Relaxed structures: In0.0625Al0.875Ga0.0625Sb/InAs0.625Sb0.375 on InAs0.9375Sb0.0625(001)

Each layer is strained to the substrate's lattice, and an alloy is one quasirandom cell.

Bulk In0.0625Al0.875Ga0.0625Sb, strained in its (001) plane (14 Al, 1 Ga, 1 In and 16 Sb atoms), relaxed in r2SCAN+rVV10:
32
Lattice="8.6465 0 0 0 8.6465 0 0 0 12.5031" pbc="T T T"
Al 0.002 4.326 0.783
Al 4.323 4.326 0.784
Al 0.002 8.644 0.785
Al 4.321 8.644 0.787
Sb 6.484 0.001 2.343
Sb 2.173 4.325 2.331
Sb 6.475 4.323 2.325
Sb 2.162 8.636 2.352
Al 2.178 2.17 3.89
Al 6.468 2.173 3.887
Ga 2.181 6.468 3.884
Al 6.47 6.474 3.884
Sb -0.001 2.246 5.397
Sb 0.009 6.405 5.388
Sb 4.323 2.161 5.473
Sb 4.317 6.484 5.463
Al 0.003 4.327 7.03
Al 4.32 4.325 7.03
In 0.002 8.645 7.03
Al 4.319 8.644 7.029
Sb 2.161 4.324 8.595
Sb 6.485 4.327 8.591
Sb 2.244 0.001 8.671
Sb 6.401 0 8.667
Al 2.172 2.179 10.18
Al 6.473 2.179 10.179
Al 2.172 6.469 10.18
Al 6.473 6.47 10.178
Sb 0.001 2.162 11.727
Sb 4.321 2.172 11.745
Sb -0.001 6.485 11.723
Sb 4.323 6.476 11.741

Bulk InAs0.625Sb0.375, strained in its (001) plane (InAs0.625Sb0.375), relaxed in r2SCAN+rVV10:
{"group": "Pm", "cell": {"a": 8.646, "b": 8.646, "c": 12.797, "beta": 90.0}, "sites": [["As", "1a", 0.2434, 0, 0.4328], ["As", "1b", 0.2457, 0.5, 0.4333], ["As", "1b", 0.2464, 0.5, 0.9422], ["As", "1b", 0.7557, 0.5, 0.4332], ["As", "2c", 0.0035, 0.2544, 0.1918], ["As", "2c", 0.0056, 0.254, 0.6833], ["As", "2c", 0.4959, 0.2542, 0.1919], ["In", "1a", 0.0001, 0, 0.0792], ["In", "1a", 0.0113, 0, 0.5672], ["In", "1a", 0.4865, 0, 0.5533], ["In", "1a", 0.4996, 0, 0.076], ["In", "1b", 0.0013, 0.5, 0.5588], ["In", "1b", 0.0105, 0.5, 0.0701], ["In", "1b", 0.4885, 0.5, 0.0673], ["In", "1b", 0.5007, 0.5, 0.5447], ["In", "2c", 0.2401, 0.262, 0.815], ["In", "2c", 0.2481, 0.2506, 0.3145], ["In", "2c", 0.7511, 0.2614, 0.3066], ["In", "2c", 0.7615, 0.2498, 0.8055], ["Sb", "1a", 0.2468, 0, 0.9418], ["Sb", "1a", 0.7531, 0, 0.9416], ["Sb", "1a", 0.7541, 0, 0.4339], ["Sb", "1b", 0.7525, 0.5, 0.941], ["Sb", "2c", 0.4962, 0.2543, 0.6834]]}

A superlattice of the two layers (21 Al, 17 As, 2 Ga, 25 In and 31 Sb atoms), relaxed in r2SCAN:
96
Lattice="8.6465 0 0 0 8.6465 0 0 0 37.9376" pbc="T T T"
Al 0.002 4.321 0.731
Al 0.003 8.643 0.725
Al 4.321 0.099 0.785
Al 4.322 4.22 0.758
Sb 2.148 0.006 2.327
Sb 6.5 0.015 2.317
Sb 2.165 4.305 2.302
Sb 6.483 4.304 2.294
Ga 2.186 6.465 3.848
Al 6.466 6.471 3.844
Al 2.159 2.168 3.888
Al 6.488 2.172 3.883
Sb -0.001 2.244 5.417
Sb 0.008 6.401 5.362
Sb 4.32 6.483 5.443
Sb 4.324 2.159 5.456
Al 0.003 4.336 7.033
Al 4.321 4.324 7.021
In 0.002 8.631 7.036
Al 4.32 8.642 7.024
Sb 2.165 4.326 8.601
Sb 6.482 4.329 8.597
Sb 2.25 8.644 8.682
Sb 6.396 8.642 8.678
Al 2.177 2.181 10.196
Al 6.47 2.181 10.195
Al 2.178 6.466 10.199
Al 6.469 6.466 10.198
Sb 0.002 2.163 11.746
Sb 0 6.484 11.744
Sb 4.322 2.18 11.78
Sb 4.323 6.466 11.774
Al 0.001 4.326 13.315
Al 4.323 4.329 13.349
Al 0.001 8.644 13.316
Al 4.322 8.641 13.319
Sb 2.155 4.329 14.892
Sb 6.492 4.326 14.887
Sb 2.163 8.637 14.888
Sb 6.484 8.643 14.881
Al 2.172 2.162 16.446
Al 6.474 2.163 16.442
Ga 2.158 6.48 16.454
Al 6.489 6.483 16.453
Sb 0 2.172 17.958
Sb 4.323 2.172 18.003
Sb 0.007 6.476 17.998
Sb 4.316 6.477 17.992
In 0.003 0.025 19.718
In 0.003 4.301 19.756
In 4.32 4.329 19.785
In 4.32 8.644 19.752
As 2.145 0.02 21.261
As 6.5 0.017 21.256
As 2.147 4.306 21.315
As 6.499 4.308 21.309
In 2.088 6.511 22.786
In 6.558 6.511 22.784
In 2.158 2.136 22.856
In 6.488 2.135 22.85
As 4.324 2.093 24.39
As 8.645 2.122 24.39
As -0.001 6.544 24.391
Sb 4.323 6.522 24.448
In 8.646 4.334 25.83
In -0.001 0.015 26.022
In 4.323 4.188 25.955
In 4.323 0.105 26.145
As 2.123 0.053 27.634
As 6.522 0.053 27.634
Sb 2.12 4.289 27.628
Sb 6.526 4.289 27.629
In 2.166 6.587 29.206
In 6.481 6.587 29.206
In 2.058 2.078 29.334
In 6.588 2.078 29.334
As 0 2.119 30.968
Sb 4.323 2.127 30.973
Sb 0 6.511 30.951
Sb 4.323 6.522 30.97
In -0.001 0.089 32.631
In -0.001 4.218 32.565
In 4.324 4.321 32.69
In 4.324 0.002 32.762
As 2.116 0.034 34.217
As 6.531 0.034 34.219
As 2.118 4.284 34.17
As 6.529 4.282 34.173
In 2.045 6.472 35.667
In 6.601 6.472 35.668
In 2.145 2.168 35.781
In 6.502 2.168 35.787
As 4.32 2.157 37.322
As 0.001 6.476 37.348
Sb 4.323 6.485 37.282
As 0.004 2.165 37.363
